Relaxed structures from a DFT study of SiBr2 adsorbed on Si-terminated Mo3Si(110)

They can include metastable forms and reference structures, such as a clean host or a free molecule. Learned potentials proposed many of the starting structures, and made any amorphous part.

A slab (Br2Mo48Si25), relaxed in rev-vdW-DF2 with the first 32 atoms held:
75
Lattice="11.9807 0 0 -3.9936 11.2955 0 0 0 22.5" pbc="T T F"
Si 5.99 0 6
Si 9.984 1.412 6
Si 1.997 2.824 6
Si 5.99 4.236 6
Si -1.997 5.648 6
Si 1.997 7.06 6
Si 5.99 8.472 6
Si -1.997 9.884 6
Mo 0.499 0.706 6.865
Mo 3.494 0.706 6.865
Mo -0.499 3.53 6.865
Mo 8.486 3.53 6.865
Mo 4.493 6.354 6.865
Mo 7.488 6.354 6.865
Mo 0.499 9.178 6.865
Mo 3.494 9.178 6.865
Mo 7.987 0.706 7.729
Mo 5.99 2.118 7.729
Mo 3.994 3.53 7.729
Mo 1.997 4.942 7.729
Mo 0 6.354 7.729
Mo -1.997 7.766 7.729
Mo 7.987 9.178 7.729
Mo 5.99 10.589 7.729
Mo 1.498 2.118 8.594
Mo 10.483 2.118 8.594
Mo 6.489 4.942 8.594
Mo 9.485 4.942 8.594
Mo 2.496 7.766 8.594
Mo 5.491 7.766 8.594
Mo -1.498 10.589 8.594
Mo 1.498 10.589 8.594
Si 0.005 0.014 9.44
Si 3.997 1.402 9.445
Si 7.983 2.826 9.43
Si -0.006 4.217 9.44
Si 4.005 5.653 9.438
Si 7.979 7.049 9.43
Si 0.002 8.48 9.428
Si 3.98 9.879 9.436
Mo 9.413 0.641 10.317
Mo 5.441 3.437 10.326
Mo 2.578 3.595 10.322
Mo 1.436 6.263 10.313
Mo -1.437 6.437 10.316
Mo -2.557 9.094 10.318
Mo 6.547 9.271 10.319
Mo 6.534 0.8 10.354
Mo 5.999 6.364 11.147
Mo 1.984 9.143 11.132
Mo 1.991 0.701 11.166
Mo -0.004 2.115 11.16
Mo 9.984 3.53 11.163
Mo 7.991 4.946 11.152
Mo 3.996 7.76 11.152
Mo -0.017 10.578 11.155
Mo 0.459 4.884 12.111
Mo 3.558 5.022 12.092
Mo 8.439 7.7 12.102
Mo -0.456 7.825 12.105
Mo 4.453 10.497 12.065
Mo 7.526 10.658 12.118
Mo 4.406 2.011 12.192
Mo 7.576 2.287 12.203
Si 9.938 1.346 12.704
Si 2.028 2.902 12.684
Si 5.939 4.207 12.682
Si -1.951 5.712 12.686
Si 1.954 6.989 12.685
Si 6.038 8.532 12.69
Si -2.05 9.817 12.691
Si 2.01 11.224 12.675
Si 6.771 1.403 14.353
Br 4.524 1.93 14.992
Br 7.688 0.608 16.252

A slab (Br2Mo48Si25), relaxed in rev-vdW-DF2 with the first 32 atoms held:
75
Lattice="11.9807 0 0 -3.9936 11.2955 0 0 0 22.5" pbc="T T F"
Si 5.99 0 6
Si 9.984 1.412 6
Si 1.997 2.824 6
Si 5.99 4.236 6
Si -1.997 5.648 6
Si 1.997 7.06 6
Si 5.99 8.472 6
Si -1.997 9.884 6
Mo 0.499 0.706 6.865
Mo 3.494 0.706 6.865
Mo -0.499 3.53 6.865
Mo 8.486 3.53 6.865
Mo 4.493 6.354 6.865
Mo 7.488 6.354 6.865
Mo 0.499 9.178 6.865
Mo 3.494 9.178 6.865
Mo 7.987 0.706 7.729
Mo 5.99 2.118 7.729
Mo 3.994 3.53 7.729
Mo 1.997 4.942 7.729
Mo 0 6.354 7.729
Mo -1.997 7.766 7.729
Mo 7.987 9.178 7.729
Mo 5.99 10.589 7.729
Mo 1.498 2.118 8.594
Mo 10.483 2.118 8.594
Mo 6.489 4.942 8.594
Mo 9.485 4.942 8.594
Mo 2.496 7.766 8.594
Mo 5.491 7.766 8.594
Mo -1.498 10.589 8.594
Mo 1.498 10.589 8.594
Si 0.002 0.003 9.437
Si 3.992 1.399 9.431
Si 8.001 2.835 9.442
Si -0.011 4.23 9.431
Si 7.976 7.043 9.445
Si 0.006 8.489 9.442
Si 3.982 9.867 9.445
Si 3.992 5.646 9.451
Mo 9.441 0.606 10.319
Mo 6.555 0.789 10.315
Mo 5.442 3.443 10.315
Mo 1.432 6.279 10.316
Mo -1.441 6.443 10.315
Mo -2.576 9.103 10.319
Mo 6.537 9.245 10.287
Mo 2.537 3.589 10.372
Mo 1.999 0.696 11.104
Mo -0.011 2.117 11.103
Mo 9.981 3.533 11.153
Mo 7.985 4.947 11.168
Mo 5.981 6.347 11.171
Mo 3.99 7.754 11.171
Mo 2.003 9.178 11.168
Mo 0.004 10.588 11.154
Mo 4.453 2.062 12.088
Mo 7.538 2.179 12.112
Mo 0.459 4.885 12.088
Mo 3.545 5.013 12.103
Mo 8.447 7.728 12.109
Mo -0.458 7.832 12.113
Mo 4.471 10.541 12.109
Mo 7.611 10.764 12.149
Si 6.04 0.067 12.686
Si 9.945 1.373 12.715
Si 5.948 4.166 12.697
Si -1.95 5.716 12.686
Si 1.945 6.997 12.698
Si 6.06 8.571 12.671
Si -2.022 9.832 12.711
Si 2.009 2.843 12.798
Si 0.717 1.015 13.825
Br -0.701 2.171 15.34
Br 2.267 0.101 15.365

A slab (Br2Mo48Si25), relaxed in rev-vdW-DF2 with the first 32 atoms held:
75
Lattice="11.9807 0 0 -3.9936 11.2955 0 0 0 22.5" pbc="T T F"
Si 5.99 0 6
Si 9.984 1.412 6
Si 1.997 2.824 6
Si 5.99 4.236 6
Si -1.997 5.648 6
Si 1.997 7.06 6
Si 5.99 8.472 6
Si -1.997 9.884 6
Mo 0.499 0.706 6.865
Mo 3.494 0.706 6.865
Mo -0.499 3.53 6.865
Mo 8.486 3.53 6.865
Mo 4.493 6.354 6.865
Mo 7.488 6.354 6.865
Mo 0.499 9.178 6.865
Mo 3.494 9.178 6.865
Mo 7.987 0.706 7.729
Mo 5.99 2.118 7.729
Mo 3.994 3.53 7.729
Mo 1.997 4.942 7.729
Mo 0 6.354 7.729
Mo -1.997 7.766 7.729
Mo 7.987 9.178 7.729
Mo 5.99 10.589 7.729
Mo 1.498 2.118 8.594
Mo 10.483 2.118 8.594
Mo 6.489 4.942 8.594
Mo 9.485 4.942 8.594
Mo 2.496 7.766 8.594
Mo 5.491 7.766 8.594
Mo -1.498 10.589 8.594
Mo 1.498 10.589 8.594
Si 3.989 1.394 9.441
Si 7.992 2.833 9.435
Si -0.006 4.223 9.429
Si 3.999 5.656 9.432
Si 7.969 7.056 9.442
Si 0.007 8.486 9.438
Si 3.989 9.867 9.437
Si 7.983 11.289 9.446
Mo 9.439 0.621 10.295
Mo 6.569 0.766 10.322
Mo 5.428 3.44 10.318
Mo 2.555 3.61 10.318
Mo 1.434 6.266 10.318
Mo -1.438 6.443 10.313
Mo -2.569 9.108 10.315
Mo 6.523 9.268 10.367
Mo 9.992 3.54 11.144
Mo 5.974 6.324 11.147
Mo 3.979 7.751 11.141
Mo 1.999 0.705 11.168
Mo 0.002 2.115 11.162
Mo 7.987 4.939 11.153
Mo 1.988 9.164 11.165
Mo 0.003 10.592 11.165
Mo 4.454 2.044 12.11
Mo 7.537 2.202 12.084
Mo 0.454 4.875 12.098
Mo 3.54 5.002 12.108
Mo 8.447 7.679 12.081
Mo -0.456 7.817 12.114
Mo 4.42 10.504 12.193
Mo 7.582 10.742 12.194
Si 9.897 1.372 12.643
Si 6.044 0.058 12.708
Si 2.047 2.886 12.687
Si 5.944 4.165 12.69
Si -1.952 5.706 12.684
Si 1.957 6.995 12.691
Si 6.047 8.422 12.71
Si -2.03 9.796 12.683
Si 5.298 9.969 14.405
Br 7.415 10.844 15.009
Br 4.581 8.994 16.304

A slab (Br2Mo48Si25), relaxed in rev-vdW-DF2 with the first 32 atoms held:
75
Lattice="11.9807 0 0 -3.9936 11.2955 0 0 0 22.5" pbc="T T F"
Si 5.99 0 6
Si 9.984 1.412 6
Si 1.997 2.824 6
Si 5.99 4.236 6
Si -1.997 5.648 6
Si 1.997 7.06 6
Si 5.99 8.472 6
Si -1.997 9.884 6
Mo 0.499 0.706 6.865
Mo 3.494 0.706 6.865
Mo -0.499 3.53 6.865
Mo 8.486 3.53 6.865
Mo 4.493 6.354 6.865
Mo 7.488 6.354 6.865
Mo 0.499 9.178 6.865
Mo 3.494 9.178 6.865
Mo 7.987 0.706 7.729
Mo 5.99 2.118 7.729
Mo 3.994 3.53 7.729
Mo 1.997 4.942 7.729
Mo 0 6.354 7.729
Mo -1.997 7.766 7.729
Mo 7.987 9.178 7.729
Mo 5.99 10.589 7.729
Mo 1.498 2.118 8.594
Mo 10.483 2.118 8.594
Mo 6.489 4.942 8.594
Mo 9.485 4.942 8.594
Mo 2.496 7.766 8.594
Mo 5.491 7.766 8.594
Mo -1.498 10.589 8.594
Mo 1.498 10.589 8.594
Si 0.009 0.005 9.436
Si 3.992 1.417 9.436
Si 7.987 2.822 9.449
Si -0.013 4.218 9.442
Si 4.007 5.666 9.442
Si 7.988 7.061 9.449
Si 0.002 8.466 9.436
Si 3.985 9.878 9.436
Mo 9.42 0.616 10.317
Mo 5.434 3.456 10.312
Mo 2.568 3.608 10.299
Mo 1.426 6.275 10.299
Mo -1.44 6.428 10.312
Mo 6.554 9.267 10.317
Mo 6.508 0.785 10.365
Mo -2.515 9.098 10.365
Mo 2.003 0.724 11.119
Mo 1.991 9.16 11.119
Mo 0 10.589 11.125
Mo -0.012 2.105 11.152
Mo 9.974 3.524 11.16
Mo 7.987 4.942 11.158
Mo 6 6.36 11.159
Mo 4.006 7.779 11.152
Mo 7.528 2.191 12.098
Mo 0.452 4.868 12.077
Mo 3.542 5.015 12.076
Mo 8.446 7.692 12.098
Mo 4.446 10.526 12.108
Mo 7.535 10.653 12.108
Mo 4.39 2.019 12.159
Mo -0.396 7.863 12.16
Si 9.932 1.343 12.691
Si 2.007 2.908 12.657
Si 5.934 4.164 12.687
Si -1.94 5.72 12.687
Si 1.987 6.975 12.656
Si 6.043 8.541 12.691
Si -2.03 9.897 12.792
Si 2.029 11.282 12.792
Si -0.001 10.588 13.944
Br 3.768 1.775 14.8
Br 0.223 8.114 14.802

A slab (Br2Mo48Si25), relaxed in rev-vdW-DF2 with the first 32 atoms held:
75
Lattice="11.9807 0 0 -3.9936 11.2955 0 0 0 22.5" pbc="T T F"
Si 5.99 0 6
Si 9.984 1.412 6
Si 1.997 2.824 6
Si 5.99 4.236 6
Si -1.997 5.648 6
Si 1.997 7.06 6
Si 5.99 8.472 6
Si -1.997 9.884 6
Mo 0.499 0.706 6.865
Mo 3.494 0.706 6.865
Mo -0.499 3.53 6.865
Mo 8.486 3.53 6.865
Mo 4.493 6.354 6.865
Mo 7.488 6.354 6.865
Mo 0.499 9.178 6.865
Mo 3.494 9.178 6.865
Mo 7.987 0.706 7.729
Mo 5.99 2.118 7.729
Mo 3.994 3.53 7.729
Mo 1.997 4.942 7.729
Mo 0 6.354 7.729
Mo -1.997 7.766 7.729
Mo 7.987 9.178 7.729
Mo 5.99 10.589 7.729
Mo 1.498 2.118 8.594
Mo 10.483 2.118 8.594
Mo 6.489 4.942 8.594
Mo 9.485 4.942 8.594
Mo 2.496 7.766 8.594
Mo 5.491 7.766 8.594
Mo -1.498 10.589 8.594
Mo 1.498 10.589 8.594
Si 0.006 0.018 9.438
Si 3.99 1.403 9.421
Si 7.985 2.836 9.434
Si -0.003 4.221 9.442
Si 3.998 5.646 9.447
Si 7.984 7.048 9.429
Si 0.009 8.477 9.431
Si 3.982 9.876 9.438
Mo 9.413 0.637 10.322
Mo 6.543 0.789 10.338
Mo 5.428 3.454 10.341
Mo 2.564 3.606 10.324
Mo 1.456 6.254 10.325
Mo -1.435 6.438 10.318
Mo -2.561 9.091 10.316
Mo 6.546 9.27 10.314
Mo 6 6.372 11.121
Mo 1.991 9.154 11.149
Mo -0.012 10.577 11.13
Mo 1.984 0.699 11.16
Mo 0 2.117 11.163
Mo 9.993 3.534 11.167
Mo 7.989 4.946 11.161
Mo 3.999 7.766 11.153
Mo 4.389 1.962 12.108
Mo 0.453 4.858 12.114
Mo 3.574 5.095 12.146
Mo 8.446 7.708 12.111
Mo -0.457 7.83 12.108
Mo 4.457 10.512 12.098
Mo 7.524 10.655 12.111
Mo 7.586 2.264 12.15
Si 9.943 1.349 12.713
Si 2.054 2.907 12.707
Si 5.985 4.224 12.717
Si -1.942 5.716 12.688
Si 1.938 6.995 12.695
Si 6.039 8.527 12.686
Si -2.042 9.819 12.686
Si 2.036 11.271 12.69
Si 5.972 1.973 14.04
Br 4.747 5.169 14.65
Br 6.045 1.802 16.267
